Relaxed structures from a DFT study of interstitial O near the interface of amorphous Al2O3 on amorphous InGaZn4O7

They can include metastable forms and reference structures, such as a clean host or a free molecule. Learned potentials proposed many of the starting structures, and made any amorphous part.

A periodic cell (Al52Ga11In11O156Zn44, charge +1, net moment 1 μB), relaxed in r2SCAN:
274
Lattice="11 0 0 0 11 0 0 0 25.5228" pbc="T T T"
O 2.172 0.308 0.005
Al 3.612 1.342 0.034
Zn 3.564 4.384 0.038
Zn 0.535 1.31 0.144
O 5.518 3.895 0.161
O 8.559 7.734 0.163
Al 10.673 4.579 0.344
Zn 2.276 6.925 0.323
Zn 10.521 7.9 0.432
Zn 5.09 8.63 0.366
Ga 6.642 0.489 0.494
In 7.547 5.801 0.645
O 7.002 9.72 0.568
O 3.208 8.816 0.78
Zn 8.611 2.296 1.41
O 2.987 5.589 1.444
O 6.008 7.184 1.418
O 3.945 1.864 1.694
O 10.422 1.546 1.808
O 6.854 1.356 2.106
O 7.76 3.972 2.063
O 10.842 4.475 2.14
O 0.859 7.608 2.106
In 7.753 8.43 2.093
In 5.694 3.19 2.241
Zn 4.458 6.52 2.37
Zn 1.342 5.721 2.57
O 8.702 6.594 2.587
Zn 2.381 8.867 2.604
Zn 10.716 10.864 2.719
O 9.536 9.356 2.933
Ga 3.046 0.938 3.029
O 1.668 10.648 3.035
Zn 0.36 2.782 3.091
O 4.88 4.882 3.307
Zn 10.462 7.666 3.531
In 8.936 4.801 3.64
O 3.806 7.896 3.64
O 6.946 9.546 3.619
Zn 6.256 0.576 3.798
O 2.142 2.401 3.8
O 4.365 10.933 3.812
O 5.378 2.503 4.326
O 1.96 5.463 4.438
Zn 5.312 8.89 4.44
In 3.424 3.834 4.61
Ga 8.632 10.013 4.567
O 10.31 0.115 4.75
O 10.254 3.352 4.697
Zn 5.748 5.738 4.81
O 0.917 8.338 4.881
O 9.94 6.268 5.062
Zn 2.62 7.3 5.096
Zn 1.077 10.287 5.085
O 7.631 0.455 5.25
O 7.552 4.947 5.285
O 6.354 7.349 5.58
Zn 4.247 0.425 5.692
Zn 9.762 1.648 5.749
In 0.412 4.834 5.756
O 8.911 8.632 5.762
Ga 8.131 6.846 5.903
In 6.286 3.212 6.123
O 4.608 4.676 6.085
O 2.4 0.162 6.205
O 5.25 9.786 6.18
In 10.726 7.944 6.617
O 1.845 3.571 6.67
O 8.238 2.373 6.797
O 3.304 7.785 6.845
Zn 6.714 10.887 6.918
O 5.281 1.477 6.967
Zn 1.602 1.638 7.056
Zn 5.381 8.198 7.278
O 0.611 6.163 7.441
Zn 2.695 9.58 7.511
O 10.741 1.553 7.589
O 0.712 9.448 7.574
O 7.944 1.357 7.722
O 8.763 6.905 7.728
Zn 4.742 5.141 7.963
O 6.342 4.03 8.123
Zn 2.385 6.802 8.222
O 6.749 9.613 8.425
Ga 2.043 3.85 8.521
O 5.65 6.759 8.53
Zn 4.255 1.163 8.573
Zn 0.013 10.869 8.64
Zn 9.953 2.832 8.799
Zn 7.377 5.649 8.817
O 2.586 2.118 8.888
O 3.852 10.286 8.915
Zn 10.279 5.729 8.952
Zn 6.935 2.501 9.064
O 3.181 5.14 9.115
In 8.368 8.53 9.165
O 8.843 4.423 9.299
O 0.484 4.022 9.472
O 9.51 10.176 9.72
O 2.377 7.742 9.849
O 5.638 1.396 9.993
Zn 5.708 10.225 10.088
O 1.164 0 10.245
O 8.627 2.083 10.161
O 10.434 7.161 10.24
O 7.557 7.067 10.407
Zn 5.55 7.276 10.398
In 2.855 9.623 10.706
Ga 8.566 0.386 10.869
In 2.142 1.715 10.99
Ga 1.079 7.289 11.041
Ga 8.44 3.707 11.177
Zn 3.471 5.139 11.231
O 4.777 8.841 11.24
O 6.594 3.891 11.3
Zn 0.444 4.426 11.445
Zn 10.801 10.023 11.425
O 7.175 10.375 11.366
Ga 5.361 2.474 11.453
O 3.675 3.214 11.512
Zn 8.986 6.974 11.748
O 3.482 0.329 11.829
O 9.621 4.973 11.837
O 4.956 6.15 11.94
O 1.716 5.806 12.043
O 1.201 8.834 12.032
O 9.775 0.435 12.236
O 0.707 2.666 12.167
O 9.408 8.67 12.64
Zn 6.464 5.305 12.776
O 8.44 2.672 12.908
Zn 4.744 7.856 12.988
Zn 7.747 9.589 13.042
O 5.625 1.63 13.156
Ga 10.174 2.008 13.17
Al 4.108 0.532 13.439
O 7.997 6.244 13.598
Zn 0.016 8.602 13.691
Zn 9.665 5.308 13.811
O 3.014 7.542 13.871
Al 2.003 6.087 14.03
Ga 7.1 2.43 14.142
Zn 4.299 3.271 14.099
O 6.349 8.337 14.1
Zn 1.57 2.695 14.159
O 2.713 4.437 14.219
O 0.212 6.684 14.211
O 3.185 1.668 14.306
O 6.175 4.085 14.328
O 4.229 9.983 14.338
O 0.202 1.263 14.442
O 10.514 3.739 14.387
O 7.208 10.659 14.605
O 1.243 9.633 14.83
Al 2.86 8.921 14.947
Al 7.571 7.32 14.972
Al 5.791 9.774 15.259
Al 0.367 -0.001 15.566
O 7.8 1.899 15.772
O 9.061 7.817 15.83
Al 8.131 0.19 15.981
O 4.33 5.702 16.002
O 1.8 6.016 15.971
Al 0.163 6.726 16.045
O 9.71 10.418 15.951
Al 10.747 3.773 16.113
Al 2.94 4.454 16.146
Al 5.884 4.79 16.062
O 4.588 3.256 16.158
O 6.807 6.384 16.225
O 1.483 3.26 16.257
O 5.322 0.166 16.552
O 10.092 5.419 16.576
O 3.186 8.416 16.593
O 6.386 8.91 16.697
O 7.386 4.162 16.978
Al 9.726 8.966 16.971
O 0.899 0.529 17.075
Al 4.829 1.789 17.108
O 0.33 8.2 17.066
O 9.841 2.864 17.248
Al 3.512 6.503 17.411
Al 1.606 1.999 17.532
Al 7.95 2.538 17.537
Al 8.541 5.372 17.539
O 7.733 0.031 17.726
Al 6.418 7.466 17.796
Al 1.92 8.658 17.834
O 3.277 1.541 17.937
O 3.053 4.737 17.928
Al 6.078 10.255 17.979
O 6.157 2.34 18.205
O 5.025 6.552 18.432
O 7.78 6.609 18.564
O 2.417 7.201 18.628
O 9.467 9.433 18.668
O 2.219 10.04 18.845
O 1.084 2.942 18.927
O 8.773 1.91 19.109
Al 10.189 3.076 19.108
O 9.165 4.579 19.091
O 5.967 8.825 19.073
Al 8.934 0.146 19.243
O 5.083 0.142 19.323
Al 3.322 0.353 19.254
Al 2.498 4.186 19.481
Al 5.733 3.098 19.723
O 3.931 3.105 20.102
O 6.449 4.692 20.056
O 1.125 5.296 20.07
Al 5.184 5.929 20.078
O 0.721 8.412 20.145
Al 9.994 8.504 20.062
Al 8.177 5.624 20.151
O 10.668 0.255 20.264
Al 2.012 6.962 20.334
Al 1.176 10.146 20.421
O 9.336 6.99 20.468
O 3.561 5.578 20.637
Al 5.027 8.645 20.567
O 7.747 10.802 20.557
O 2.438 0.431 20.795
Al 6.097 0.344 20.858
O 10.521 3.032 20.95
O 3.298 8.338 20.98
O 5.896 2.067 21.152
O 5.843 7.159 21.187
Al 0.559 4.365 21.426
O 9.517 9.186 21.647
Al 10.735 1.429 21.672
O 5.286 9.987 21.659
Al 4.245 2.626 21.845
O 8.364 5.545 22.025
O 2.174 3.761 22.053
O 1.82 6.638 22.144
Al 9.022 7.294 22.189
Al 8.396 10.479 22.228
O 0.948 10.064 22.364
O 9.226 1.123 22.525
Al 3.276 5.336 22.507
Al 2.343 0.315 22.585
Al 2.962 8.071 22.749
O 3.951 1.147 22.782
O 4.701 4.08 22.812
O 6.83 0.316 23.003
O 1.053 1.608 22.954
O 10.78 4.813 22.972
O 7.624 7.936 22.999
Al 5.963 7.219 23.075
O 4.198 6.829 23.166
Al 8.948 4.574 23.336
O 10.423 7.492 23.287
O 7.544 3.375 23.394
Al 10.608 9.31 23.373
Al 5.062 10.562 23.385
Al 7.891 1.656 23.547
O 3.25 9.843 23.496
Al 0.802 6.355 23.657
Al 1.635 3.264 23.776
O 8.959 9.944 23.899
Al 6.032 4.215 23.984
O 2.275 5.096 24.1
O 5.747 8.863 24.088
O 6.526 5.877 24.199
O 1.922 7.868 24.227
Al 7.696 8.88 24.547
O 3.013 2.734 24.76
Al 2.116 9.562 25.017
O 5.04 0.403 25.087
O 0.388 3.158 25.112
O 9.065 4.725 25.124
O 0.289 9.547 25.096
O 8.016 1.471 25.274
O 0.341 6.144 25.437

A periodic cell (Al52Ga11In11O156Zn44, charge +2), relaxed in r2SCAN:
274
Lattice="11 0 0 0 11 0 0 0 25.5228" pbc="T T T"
O 2.183 0.307 0.019
Al 3.621 1.341 0.04
Zn 3.576 4.382 0.041
Zn 0.547 1.314 0.145
O 5.53 3.903 0.163
O 8.566 7.734 0.168
Al 10.684 4.581 0.348
Zn 2.298 6.911 0.304
Zn 10.532 7.901 0.427
Zn 5.102 8.635 0.368
Ga 6.653 0.494 0.492
In 7.551 5.804 0.635
O 7.009 9.723 0.572
O 3.219 8.81 0.779
Zn 8.623 2.307 1.4
O 3.001 5.59 1.448
O 6.023 7.188 1.428
O 3.962 1.865 1.701
O 10.432 1.552 1.81
O 6.869 1.366 2.102
O 7.772 3.988 2.062
O 10.855 4.479 2.147
O 0.868 7.608 2.115
In 7.763 8.437 2.095
In 5.711 3.201 2.24
Zn 4.468 6.524 2.369
Zn 1.356 5.723 2.571
O 8.727 6.615 2.615
Zn 2.387 8.861 2.593
Zn 10.723 10.87 2.71
O 9.55 9.357 2.94
Ga 3.059 0.943 3.03
O 1.686 10.649 3.034
Zn 0.36 2.781 3.105
O 4.89 4.889 3.316
Zn 10.466 7.653 3.522
In 8.944 4.809 3.642
O 3.82 7.903 3.648
O 6.961 9.561 3.628
Zn 6.286 0.605 3.803
O 2.152 2.4 3.812
O 4.386 10.953 3.838
O 5.424 2.513 4.329
O 1.973 5.473 4.449
Zn 5.323 8.906 4.43
In 3.434 3.84 4.606
Ga 8.653 10.008 4.567
O 10.329 0.12 4.748
O 10.239 3.351 4.701
Zn 5.747 5.755 4.82
O 0.942 8.348 4.892
Zn 1.099 10.3 5.048
O 9.954 6.281 5.082
Zn 2.638 7.311 5.102
O 7.685 0.477 5.247
O 7.556 4.98 5.292
O 6.34 7.365 5.614
Zn 4.245 0.416 5.711
Zn 9.659 1.623 5.734
In 0.414 4.831 5.752
O 8.908 8.639 5.786
Ga 8.131 6.851 5.913
In 6.308 3.222 6.131
O 4.616 4.674 6.087
O 2.394 0.15 6.22
O 5.279 9.798 6.185
In 10.735 7.948 6.605
O 1.842 3.567 6.669
O 8.243 2.432 6.859
O 3.341 7.812 6.865
Zn 6.744 10.928 6.924
O 5.255 1.491 6.968
Zn 1.567 1.642 7.024
Zn 5.384 8.234 7.294
O 0.625 6.172 7.441
Zn 2.664 9.589 7.537
O 10.72 1.533 7.574
O 0.711 9.404 7.644
O 8.749 6.89 7.742
O 7.918 1.35 7.76
Zn 4.721 5.141 7.958
O 6.319 4.043 8.147
Zn 2.382 6.808 8.225
O 6.702 9.546 8.406
Ga 2.025 3.84 8.519
O 5.635 6.772 8.517
Zn 4.237 1.173 8.579
Zn 10.995 10.874 8.633
Zn 9.897 2.831 8.741
Zn 7.363 5.641 8.826
O 2.56 2.107 8.893
Zn 10.275 5.727 8.935
O 3.844 10.287 8.931
Zn 6.923 2.497 9.068
O 3.167 5.132 9.113
In 8.363 8.511 9.17
O 8.827 4.43 9.309
O 0.454 4.021 9.449
O 9.486 10.173 9.705
O 2.39 7.725 9.867
O 5.627 1.384 9.998
Zn 5.689 10.213 10.077
O 8.627 2.089 10.171
O 10.418 7.154 10.241
O 1.139 10.984 10.257
O 7.535 7.05 10.41
Zn 5.527 7.262 10.396
In 2.836 9.614 10.72
Ga 8.55 0.389 10.85
In 2.127 1.706 10.989
Ga 1.066 7.276 11.035
Ga 8.43 3.702 11.181
Zn 3.456 5.129 11.229
O 4.775 8.838 11.239
O 6.582 3.886 11.305
O 7.171 10.347 11.332
Zn 0.426 4.412 11.42
Zn 10.775 10.008 11.42
Ga 5.349 2.468 11.455
O 3.663 3.205 11.511
Zn 8.974 6.957 11.748
O 3.463 0.318 11.837
O 9.612 4.966 11.84
O 4.944 6.149 11.934
O 1.699 5.793 12.036
O 1.18 8.824 12.029
O 9.744 0.418 12.234
O 0.69 2.658 12.159
O 9.401 8.672 12.621
Zn 6.456 5.299 12.774
O 8.431 2.666 12.91
Zn 4.744 7.852 12.994
Zn 7.738 9.597 13.032
O 5.611 1.623 13.158
Ga 10.162 1.996 13.162
Al 4.095 0.525 13.445
O 7.995 6.245 13.588
Zn 0.007 8.595 13.693
Zn 9.657 5.29 13.814
O 3.008 7.533 13.863
Al 1.988 6.079 14.016
Ga 7.092 2.422 14.144
Zn 4.295 3.263 14.106
O 6.353 8.345 14.087
Zn 1.558 2.694 14.15
O 2.708 4.431 14.209
O 0.196 6.68 14.197
O 3.172 1.665 14.311
O 6.169 4.081 14.326
O 4.224 9.975 14.342
O 0.206 1.24 14.419
O 10.514 3.722 14.387
O 7.207 10.668 14.593
O 1.241 9.621 14.833
Al 7.565 7.321 14.966
Al 2.859 8.906 14.951
Al 5.794 9.78 15.259
Al 0.362 10.987 15.558
O 7.802 1.901 15.771
O 9.065 7.804 15.82
O 9.706 10.408 15.943
Al 8.129 0.19 15.979
O 4.317 5.694 16.003
O 1.78 6.005 15.952
Al 0.147 6.727 16.034
Al 10.747 3.77 16.114
Al 2.918 4.459 16.135
Al 5.884 4.786 16.063
O 4.584 3.256 16.159
O 6.765 6.395 16.201
O 1.481 3.254 16.252
O 5.326 0.166 16.549
O 10.093 5.411 16.571
O 3.18 8.393 16.595
O 6.409 8.917 16.689
O 7.394 4.17 16.974
Al 9.716 8.958 16.972
O 0.881 0.543 17.069
Al 4.831 1.787 17.11
O 0.323 8.194 17.062
O 9.843 2.864 17.253
Al 3.517 6.514 17.413
Al 1.611 2.005 17.537
Al 7.95 2.535 17.538
Al 8.567 5.352 17.559
O 7.736 0.041 17.724
Al 6.42 7.464 17.787
Al 1.907 8.646 17.84
O 3.276 1.535 17.932
O 3.038 4.744 17.919
Al 6.086 10.257 17.98
O 6.159 2.348 18.2
O 5.031 6.539 18.424
O 7.79 6.606 18.543
O 2.419 7.195 18.632
O 9.464 9.435 18.664
O 2.208 10.05 18.821
O 1.091 2.947 18.928
O 8.771 1.915 19.113
Al 10.194 3.072 19.119
O 9.176 4.579 19.105
O 5.957 8.819 19.059
Al 8.937 0.15 19.247
O 5.091 0.144 19.321
Al 3.329 0.348 19.252
Al 2.506 4.192 19.494
Al 5.744 3.1 19.724
O 3.94 3.109 20.094
O 6.458 4.696 20.054
O 1.127 5.296 20.073
Al 5.19 5.931 20.079
O 0.722 8.415 20.129
Al 9.993 8.509 20.059
Al 8.178 5.626 20.158
O 10.671 0.259 20.258
Al 2.011 6.963 20.338
Al 1.174 10.149 20.419
O 9.323 7 20.462
O 3.565 5.578 20.632
Al 5.03 8.647 20.565
O 7.749 10.797 20.556
O 2.444 0.424 20.788
Al 6.103 0.347 20.867
O 10.53 3.029 20.955
O 3.298 8.342 20.973
O 5.903 2.072 21.151
O 5.85 7.162 21.182
Al 0.566 4.364 21.43
O 9.526 9.189 21.647
Al 10.742 1.426 21.677
O 5.287 9.987 21.658
Al 4.251 2.631 21.844
O 8.375 5.547 22.028
O 2.185 3.762 22.052
O 1.825 6.64 22.143
Al 9.027 7.297 22.19
Al 8.4 10.477 22.228
O 0.951 10.066 22.357
O 9.231 1.121 22.522
Al 3.284 5.339 22.509
Al 2.351 0.315 22.581
Al 2.966 8.077 22.747
O 3.958 1.149 22.775
O 4.709 4.085 22.81
O 6.832 0.319 22.995
O 1.064 1.608 22.955
O 10.79 4.814 22.975
O 7.629 7.941 22.998
Al 5.969 7.225 23.074
O 4.204 6.836 23.159
Al 8.959 4.575 23.339
O 10.428 7.494 23.287
O 7.552 3.379 23.394
Al 10.614 9.313 23.374
Al 5.068 10.564 23.385
Al 7.896 1.659 23.542
O 3.254 9.848 23.497
Al 0.806 6.357 23.656
Al 1.646 3.264 23.779
O 8.964 9.945 23.9
Al 6.041 4.218 23.981
O 2.287 5.098 24.102
O 5.755 8.867 24.089
O 6.53 5.882 24.198
O 1.927 7.871 24.225
Al 7.703 8.881 24.548
O 3.024 2.733 24.763
Al 2.124 9.563 25.02
O 5.049 0.406 25.087
O 0.4 3.162 25.115
O 9.075 4.727 25.128
O 0.297 9.55 25.097
O 8.025 1.474 25.27
O 0.353 6.147 25.439

A periodic cell (Al52Ga11In11O156Zn44, charge -2), relaxed in r2SCAN:
274
Lattice="11 0 0 0 11 0 0 0 25.5228" pbc="T T T"
O 2.196 0.311 0.004
Al 3.64 1.348 0.092
O 5.478 3.818 0.129
Zn 3.558 4.349 0.085
Zn 0.578 1.331 0.229
O 8.623 7.729 0.228
Al 10.688 4.553 0.289
Zn 2.286 6.958 0.402
Zn 5.1 8.579 0.405
Ga 6.655 0.422 0.463
Zn 10.569 7.891 0.505
O 7.022 9.655 0.591
In 7.605 5.791 0.672
O 3.215 8.82 0.81
Zn 8.627 2.21 1.381
O 6 7.162 1.433
O 3.034 5.591 1.461
O 3.982 1.913 1.729
O 10.418 1.466 1.811
O 7.795 3.943 1.794
O 6.869 1.3 2.022
O 10.908 4.394 2.025
O 0.882 7.588 2.09
In 7.766 8.369 2.202
In 5.791 3.178 2.278
Zn 1.315 5.634 2.524
Zn 4.521 6.43 2.484
O 8.51 6.425 2.649
Zn 2.413 8.827 2.722
Zn 10.805 10.84 2.812
O 9.623 9.263 3.005
Ga 3.114 1.027 3.149
Zn 0.27 2.796 3.137
O 1.791 10.658 3.074
O 4.916 4.764 3.424
Zn 10.594 7.618 3.617
In 8.497 4.545 3.74
O 3.879 7.894 3.68
O 7.051 9.63 3.666
O 2.07 2.453 3.761
O 4.605 0.197 3.853
Zn 6.561 0.737 3.884
O 7.03 2.818 4.11
O 1.755 5.503 4.403
Zn 5.306 9.091 4.473
Ga 8.747 10.003 4.642
O 10.105 3.407 4.659
O 10.365 0.169 4.772
In 3.216 3.963 4.796
O 1.071 8.372 4.872
Zn 5.663 5.838 4.989
O 9.905 6.447 5.112
Zn 2.817 7.155 5.235
Zn 1.141 10.327 5.151
O 7.787 0.39 5.463
O 4.528 2.621 5.528
O 7.477 5.189 5.481
O 6.357 7.548 5.596
In 0.211 4.885 5.728
Zn 4.381 0.713 5.795
Zn 9.452 1.609 5.898
O 4.032 5.521 5.994
Ga 8.121 6.973 5.963
O 8.953 8.745 5.971
In 6.526 3.133 6.121
O 2.474 0.283 6.18
O 5.059 9.895 6.228
In 10.838 8.002 6.588
O 1.67 3.636 6.655
Zn 1.519 1.691 6.952
O 3.259 7.924 6.98
Zn 6.758 10.674 6.961
O 8.35 2.65 7.129
Zn 5.32 8.225 7.279
O 5.83 1.346 7.379
O 0.56 6.195 7.466
Zn 2.827 9.75 7.451
O 10.737 1.496 7.603
O 0.795 9.509 7.563
Zn 4.599 5.224 7.821
O 8.68 6.88 7.803
O 6.119 4.071 8.041
Zn 2.332 6.869 8.257
Zn 9.717 2.917 8.536
Ga 1.924 3.884 8.493
O 6.714 9.513 8.502
Zn 4.31 1.276 8.573
O 5.573 6.768 8.562
Zn 0.021 10.879 8.637
Zn 6.96 2.367 8.726
Zn 7.226 5.616 8.737
O 2.61 2.193 8.874
Zn 10.178 5.769 8.923
O 3.85 10.408 8.996
O 3.08 5.153 9.117
In 8.358 8.481 9.201
O 0.35 4.02 9.421
O 8.711 4.531 9.364
O 9.488 10.167 9.715
O 2.382 7.731 9.936
O 5.673 1.44 10.04
O 8.527 2.082 10.056
Zn 5.678 10.284 10.086
O 1.151 0.015 10.265
O 10.406 7.166 10.273
Zn 5.513 7.323 10.398
O 7.493 7.118 10.514
In 2.829 9.649 10.706
Ga 8.522 0.416 10.814
In 2.155 1.742 10.94
Ga 8.387 3.725 11.079
Ga 1.046 7.292 11.075
Zn 3.448 5.159 11.151
O 4.747 8.882 11.275
Ga 5.389 2.529 11.435
O 6.578 3.951 11.378
Zn 0.387 4.421 11.365
Zn 10.771 10.034 11.394
O 7.146 10.415 11.382
O 3.684 3.243 11.6
Zn 8.961 6.962 11.76
O 3.41 0.347 11.883
O 9.589 4.951 11.852
O 4.897 6.166 11.954
O 1.67 5.79 12.063
O 1.147 8.848 12.059
O 9.743 0.451 12.186
O 0.721 2.683 12.159
O 9.367 8.656 12.695
Zn 6.448 5.363 12.762
O 8.438 2.675 12.891
Zn 4.705 7.867 12.971
Zn 7.712 9.593 13.012
Ga 10.167 2.006 13.111
O 5.599 1.663 13.182
Al 4.082 0.565 13.459
O 7.985 6.24 13.639
Zn 10.992 8.612 13.697
Zn 9.648 5.292 13.793
O 2.982 7.55 13.881
Zn 4.281 3.298 14.011
Al 1.981 6.085 13.997
Ga 7.096 2.463 14.116
Zn 1.559 2.706 14.12
O 6.306 8.323 14.121
O 2.703 4.45 14.237
O 0.205 6.692 14.241
O 6.168 4.109 14.331
O 0.175 1.273 14.417
O 3.174 1.687 14.37
O 10.531 3.757 14.394
O 4.205 10.004 14.356
O 7.194 10.63 14.617
O 1.225 9.644 14.849
Al 2.841 8.933 14.945
Al 7.551 7.33 14.978
Al 5.768 9.763 15.259
Al 0.358 0.024 15.552
O 7.785 1.897 15.762
O 9.014 7.843 15.862
Al 8.117 0.189 15.97
Al 5.879 4.785 16.047
O 4.339 5.715 16.007
O 1.816 6.021 16.001
O 9.708 10.437 15.958
Al 10.751 3.786 16.11
Al 2.953 4.448 16.135
Al 0.184 6.716 16.058
O 4.585 3.27 16.151
O 1.482 3.271 16.264
O 6.824 6.378 16.254
O 5.312 0.168 16.562
O 10.09 5.431 16.593
O 3.174 8.423 16.591
O 6.33 8.903 16.711
O 7.382 4.158 16.972
Al 9.724 8.979 16.967
O 0.893 0.547 17.064
Al 4.822 1.797 17.082
O 0.321 8.197 17.072
O 9.843 2.865 17.237
Al 3.496 6.498 17.403
Al 1.613 2.008 17.525
Al 7.952 2.54 17.516
Al 8.514 5.395 17.519
O 7.728 0.009 17.719
Al 6.406 7.468 17.805
Al 1.914 8.655 17.831
O 3.28 1.538 17.934
O 3.064 4.728 17.929
Al 6.067 10.256 17.987
O 6.157 2.329 18.187
O 5.009 6.564 18.443
O 7.768 6.613 18.583
O 2.412 7.199 18.628
O 9.471 9.428 18.668
O 2.214 10.04 18.832
O 1.086 2.939 18.927
O 8.772 1.901 19.089
Al 10.185 3.076 19.093
O 9.153 4.575 19.072
O 5.981 8.825 19.088
Al 8.927 0.138 19.236
Al 3.328 0.347 19.249
O 5.085 0.135 19.344
Al 2.512 4.184 19.487
Al 5.739 3.084 19.704
O 6.447 4.68 20.034
O 3.942 3.09 20.091
O 1.132 5.295 20.061
Al 8.181 5.621 20.143
Al 5.19 5.921 20.081
O 0.726 8.409 20.135
Al 9.999 8.491 20.054
O 10.671 0.249 20.249
Al 2.022 6.958 20.338
Al 1.175 10.14 20.419
O 9.365 6.968 20.461
O 3.567 5.565 20.63
Al 5.039 8.626 20.576
O 7.749 10.793 20.55
O 2.442 0.411 20.785
Al 6.105 0.334 20.9
O 10.515 3.028 20.934
O 3.308 8.324 20.978
O 5.918 2.069 21.137
O 5.864 7.144 21.191
Al 0.567 4.358 21.411
O 9.5 9.164 21.628
Al 10.743 1.423 21.657
O 5.291 9.958 21.669
Al 4.266 2.619 21.836
O 2.183 3.747 22.021
O 8.348 5.541 21.999
O 1.838 6.635 22.142
Al 9.04 7.285 22.188
Al 8.406 10.462 22.226
O 0.944 10.051 22.35
O 9.232 1.107 22.501
Al 3.287 5.317 22.513
Al 2.354 0.301 22.58
O 3.971 1.129 22.741
O 4.717 4.072 22.793
Al 2.976 8.056 22.76
O 1.077 1.597 22.9
O 10.78 4.832 22.925
O 6.829 0.311 22.954
O 7.65 7.895 23.045
O 4.214 6.811 23.149
Al 5.979 7.2 23.104
Al 8.953 4.572 23.303
O 10.453 7.489 23.264
O 7.548 3.367 23.375
Al 10.633 9.294 23.399
Al 5.06 10.53 23.398
Al 7.893 1.65 23.52
O 3.25 9.835 23.489
Al 0.83 6.347 23.667
Al 1.658 3.232 23.758
O 8.97 9.919 23.891
Al 6.029 4.197 24.006
O 2.282 5.056 24.078
O 5.748 8.844 24.097
O 6.523 5.859 24.219
O 1.961 7.847 24.243
Al 7.742 8.839 24.599
O 3.016 2.701 24.755
O 0.364 3.118 25.026
O 9.106 4.778 25.043
Al 2.14 9.558 25.049
O 5.037 0.383 25.073
O 0.317 9.525 25.094
O 8.032 1.395 25.219
O 0.373 6.133 25.422
